Relaxed crystal structures

EuMgRuH6 (F-43m), relaxed in r2SCAN:
{"group": "F-43m", "cell": {"a": 7.071}, "sites": [["Eu", "4a", 0, 0, 0], ["Mg", "4b", 0.5, 0.5, 0.5], ["Ru", "4c", 0.25, 0.25, 0.25], ["H", "24g", 0.0093, 0.25, 0.25]]}

Mg2FeH6 (Fm-3m), relaxed in r2SCAN:
{"group": "Fm-3m", "cell": {"a": 6.359}, "sites": [["Fe", "4a", 0, 0, 0], ["Mg", "8c", 0.25, 0.25, 0.25], ["H", "24e", 0.243, 0, 0]]}

LiMgCoH6 (P4/nmm), relaxed in r2SCAN:
{"group": "P4/nmm", "origin": 2, "cell": {"a": 4.504, "c": 6.346}, "sites": [["Li", "2a", 0.75, 0.25, 0], ["Mg", "2b", 0.75, 0.25, 0.5], ["Co", "2c", 0.25, 0.25, 0.267], ["H", "2c", 0.25, 0.25, 0.5044], ["H", "2c", 0.25, 0.25, 0.0304], ["H", "8j", 0.4861, 0.4861, 0.2547]]}

MgMnAlH6 (P4/nmm), relaxed in r2SCAN:
{"group": "P4/nmm", "origin": 2, "cell": {"a": 4.387, "c": 6.272}, "sites": [["Al", "2a", 0.75, 0.25, 0], ["Mg", "2b", 0.75, 0.25, 0.5], ["Mn", "2c", 0.25, 0.25, 0.2263], ["H", "2c", 0.25, 0.25, 0.4816], ["H", "2c", 0.25, 0.25, 0.9798], ["H", "8j", 0.5016, 0.5016, 0.2501]]}

MgFeBeH6 (P4/n), relaxed in r2SCAN:
{"group": "P4/n", "origin": 2, "cell": {"a": 4.487, "c": 5.792}, "sites": [["Be", "2a", 0.25, 0.75, 0], ["Mg", "2b", 0.25, 0.75, 0.5], ["Fe", "2c", 0.25, 0.25, 0.2199], ["H", "2c", 0.25, 0.25, 0.4941], ["H", "2c", 0.25, 0.25, 0.9616], ["H", "8g", 0.561, 0.3948, 0.2071]]}

Mg2MnH7 (P42nm), no spin, relaxed in r2SCAN:
{"group": "P4_2nm", "cell": {"a": 4.709, "c": 6.561}, "sites": [["Mn", "2a", 0, 0, 0], ["Mg", "4b", 0, 0.5, 0.2482], ["H", "2a", 0, 0, 0.2403], ["H", "4c", 0.2285, 0.2285, 0.0618], ["H", "4c", 0.1241, 0.1241, 0.803], ["H", "4c", 0.2591, 0.2591, 0.492]]}

MgH2 (P42/mnm), relaxed in r2SCAN:
{"group": "P4_2/mnm", "cell": {"a": 4.484, "c": 2.997}, "sites": [["Mg", "2a", 0, 0, 0], ["H", "4f", 0.3046, 0.3046, 0]]}

MgVMnH6 (P4/nmm), relaxed in r2SCAN:
{"group": "P4/nmm", "origin": 2, "cell": {"a": 4.393, "c": 6.345}, "sites": [["V", "2a", 0.75, 0.25, 0], ["Mg", "2b", 0.75, 0.25, 0.5], ["Mn", "2c", 0.25, 0.25, 0.2343], ["H", "2c", 0.25, 0.25, 0.4857], ["H", "2c", 0.25, 0.25, 0.9816], ["H", "8j", 0.5051, 0.5051, 0.2408]]}

MgVMnH6 (P4/nmm), no spin, relaxed in r2SCAN:
{"group": "P4/nmm", "origin": 2, "cell": {"a": 4.322, "c": 6.298}, "sites": [["V", "2a", 0.75, 0.25, 0], ["Mg", "2b", 0.75, 0.25, 0.5], ["Mn", "2c", 0.25, 0.25, 0.2322], ["H", "2c", 0.25, 0.25, 0.4858], ["H", "2c", 0.25, 0.25, 0.9772], ["H", "8j", 0.5087, 0.5087, 0.2328]]}

MgMnAlH6 (F-43m), relaxed in r2SCAN:
{"group": "F-43m", "cell": {"a": 6.205}, "sites": [["Al", "4a", 0, 0, 0], ["Mg", "4b", 0.5, 0.5, 0.5], ["Mn", "4c", 0.25, 0.25, 0.25], ["H", "24g", 0.9965, 0.25, 0.25]]}
